Relaxed structures from a DFT study of CH2CCH2 adsorbed on Si-terminated NiSi2(111)

They can include metastable forms and reference structures, such as a clean host or a free molecule. Learned potentials proposed many of the starting structures, and made any amorphous part.

A slab (C3H4Ni36Si72), relaxed in rev-vdW-DF2 with the first 54 atoms held:
115
Lattice="11.5344 0 0 -5.7672 9.9891 0 0 0 27.5" pbc="T T F"
Si 0 2.22 6
Si 3.845 2.22 6
Si 7.69 2.22 6
Si -1.922 5.55 6
Si 1.922 5.55 6
Si 5.767 5.55 6
Si -3.845 8.879 6
Si 0 8.879 6
Si 3.845 8.879 6
Ni 1.922 1.11 6.785
Ni 5.767 1.11 6.785
Ni 9.612 1.11 6.785
Ni 0 4.44 6.785
Ni 3.845 4.44 6.785
Ni 7.69 4.44 6.785
Ni -1.922 7.769 6.785
Ni 1.922 7.769 6.785
Ni 5.767 7.769 6.785
Si 0 0 7.57
Si 3.845 0 7.57
Si 7.69 0 7.57
Si -1.922 3.33 7.57
Si 1.922 3.33 7.57
Si 5.767 3.33 7.57
Si -3.845 6.659 7.57
Si 0 6.659 7.57
Si 3.845 6.659 7.57
Si 1.922 1.11 9.139
Si 5.767 1.11 9.139
Si 9.612 1.11 9.139
Si 0 4.44 9.139
Si 3.845 4.44 9.139
Si 7.69 4.44 9.139
Si -1.922 7.769 9.139
Si 1.922 7.769 9.139
Si 5.767 7.769 9.139
Ni 0 0 9.924
Ni 3.845 0 9.924
Ni 7.69 0 9.924
Ni -1.922 3.33 9.924
Ni 1.922 3.33 9.924
Ni 5.767 3.33 9.924
Ni -3.845 6.659 9.924
Ni 0 6.659 9.924
Ni 3.845 6.659 9.924
Si 0 2.22 10.709
Si 3.845 2.22 10.709
Si 7.69 2.22 10.709
Si -1.922 5.55 10.709
Si 1.922 5.55 10.709
Si 5.767 5.55 10.709
Si -3.845 8.879 10.709
Si 0 8.879 10.709
Si 3.845 8.879 10.709
Si -1.89 3.314 12.275
Si 1.959 3.315 12.274
Si 5.788 3.299 12.265
Si -3.807 6.643 12.281
Si 0.034 6.643 12.276
Si 3.874 6.642 12.271
Si -5.73 9.977 12.281
Si -1.888 9.974 12.288
Si 1.936 9.97 12.265
Ni 7.711 2.195 13.044
Ni 5.797 5.502 13.038
Ni 3.853 8.876 13.038
Ni 0.039 2.211 13.055
Ni 3.875 2.207 13.086
Ni -1.881 5.531 13.057
Ni 1.962 5.534 13.058
Ni -3.798 8.868 13.077
Ni 0.036 8.853 13.088
Si 5.79 7.743 13.729
Si 9.643 1.099 13.818
Si 7.728 4.413 13.819
Si 1.954 1.095 13.877
Si 5.798 1.088 13.873
Si 0.047 4.428 13.858
Si 3.879 4.425 13.886
Si -1.885 7.742 13.879
Si 1.963 7.746 13.886
Si 0.063 2.224 15.444
Si 7.734 2.186 15.422
Si -1.836 5.513 15.448
Si 1.978 5.522 15.444
Si 5.836 5.506 15.407
Si 3.894 8.869 15.407
Si 3.905 2.217 15.481
Si 0.078 8.841 15.484
Si -3.765 8.864 15.49
Ni 5.825 7.743 15.954
Ni 9.67 1.106 16.097
Ni 7.767 4.401 16.099
Ni 1.973 1.101 16.189
Ni 5.819 1.078 16.179
Ni 0.073 4.421 16.17
Ni 3.922 4.466 16.213
Ni -1.853 7.726 16.192
Ni 2.037 7.731 16.213
Si -1.87 3.3 16.879
Si 1.992 3.324 16.91
Si 5.849 3.316 16.914
Si 0.081 6.636 16.916
Si 7.713 6.612 16.887
Si 5.791 9.944 16.885
Si -1.874 9.959 16.933
Si 2.002 9.977 16.914
Si 3.997 6.687 17.05
C 5.439 7.523 18.004
C 6.617 6.72 18.504
C 5.334 8.945 18.503
H 6.369 5.672 18.741
H 4.303 9.257 18.739
H 7.112 7.171 19.378
H 5.972 9.148 19.377

A slab (C3H4Ni36Si72), relaxed in rev-vdW-DF2 with the first 54 atoms held:
115
Lattice="11.5344 0 0 -5.7672 9.9891 0 0 0 27.5" pbc="T T F"
Si 0 2.22 6
Si 3.845 2.22 6
Si 7.69 2.22 6
Si -1.922 5.55 6
Si 1.922 5.55 6
Si 5.767 5.55 6
Si -3.845 8.879 6
Si 0 8.879 6
Si 3.845 8.879 6
Ni 1.922 1.11 6.785
Ni 5.767 1.11 6.785
Ni 9.612 1.11 6.785
Ni 0 4.44 6.785
Ni 3.845 4.44 6.785
Ni 7.69 4.44 6.785
Ni -1.922 7.769 6.785
Ni 1.922 7.769 6.785
Ni 5.767 7.769 6.785
Si 0 0 7.57
Si 3.845 0 7.57
Si 7.69 0 7.57
Si -1.922 3.33 7.57
Si 1.922 3.33 7.57
Si 5.767 3.33 7.57
Si -3.845 6.659 7.57
Si 0 6.659 7.57
Si 3.845 6.659 7.57
Si 1.922 1.11 9.139
Si 5.767 1.11 9.139
Si 9.612 1.11 9.139
Si 0 4.44 9.139
Si 3.845 4.44 9.139
Si 7.69 4.44 9.139
Si -1.922 7.769 9.139
Si 1.922 7.769 9.139
Si 5.767 7.769 9.139
Ni 0 0 9.924
Ni 3.845 0 9.924
Ni 7.69 0 9.924
Ni -1.922 3.33 9.924
Ni 1.922 3.33 9.924
Ni 5.767 3.33 9.924
Ni -3.845 6.659 9.924
Ni 0 6.659 9.924
Ni 3.845 6.659 9.924
Si 0 2.22 10.709
Si 3.845 2.22 10.709
Si 7.69 2.22 10.709
Si -1.922 5.55 10.709
Si 1.922 5.55 10.709
Si 5.767 5.55 10.709
Si -3.845 8.879 10.709
Si 0 8.879 10.709
Si 3.845 8.879 10.709
Si -1.892 3.312 12.269
Si 1.954 3.307 12.281
Si 5.801 3.307 12.281
Si -3.827 6.643 12.274
Si 0.045 6.642 12.275
Si 3.877 6.629 12.279
Si -5.755 9.967 12.27
Si -1.889 9.975 12.277
Si 1.978 9.963 12.271
Ni -3.842 8.873 13.037
Ni 0.068 8.87 13.041
Ni 0.019 2.198 13.054
Ni 3.879 2.196 13.064
Ni 7.738 2.191 13.053
Ni -1.889 5.529 13.056
Ni 1.955 5.525 13.064
Ni 5.803 5.527 13.066
Ni 3.885 8.83 13.105
Si -1.888 7.77 13.703
Si 1.945 1.097 13.85
Si 0.036 4.414 13.842
Si 7.726 4.409 13.836
Si 5.816 1.093 13.855
Si 9.649 1.069 13.866
Si 3.883 4.418 13.867
Si 1.955 7.731 13.904
Si 5.818 7.729 13.915
Si 0.031 2.189 15.436
Si 7.769 2.182 15.434
Si -1.869 5.56 15.432
Si -3.824 8.873 15.441
Si 0.095 8.867 15.443
Si 3.904 2.176 15.451
Si 1.984 5.495 15.469
Si 5.828 5.5 15.477
Si 3.908 8.782 15.5
Ni -1.868 7.857 15.906
Ni 0.035 4.411 16.135
Ni 7.765 4.402 16.122
Ni 9.67 1.026 16.175
Ni 1.946 1.108 16.156
Ni 5.857 1.099 16.163
Ni 3.904 4.386 16.171
Ni 1.948 7.684 16.236
Ni 5.871 7.685 16.25
Si -1.867 3.276 16.875
Si 1.952 3.313 16.887
Si 5.852 3.31 16.89
Si 3.905 6.6 16.947
Si -5.693 9.929 16.902
Si 1.963 9.927 16.9
Si -1.872 9.971 16.864
Si -3.585 6.631 16.979
Si -0.11 6.635 16.95
C -1.086 6.864 18.584
C -2.579 6.518 18.667
H -2.697 5.47 18.996
H -3.064 7.154 19.429
C -0.453 7.44 19.622
H 0.616 7.668 19.587
H -0.98 7.712 20.543
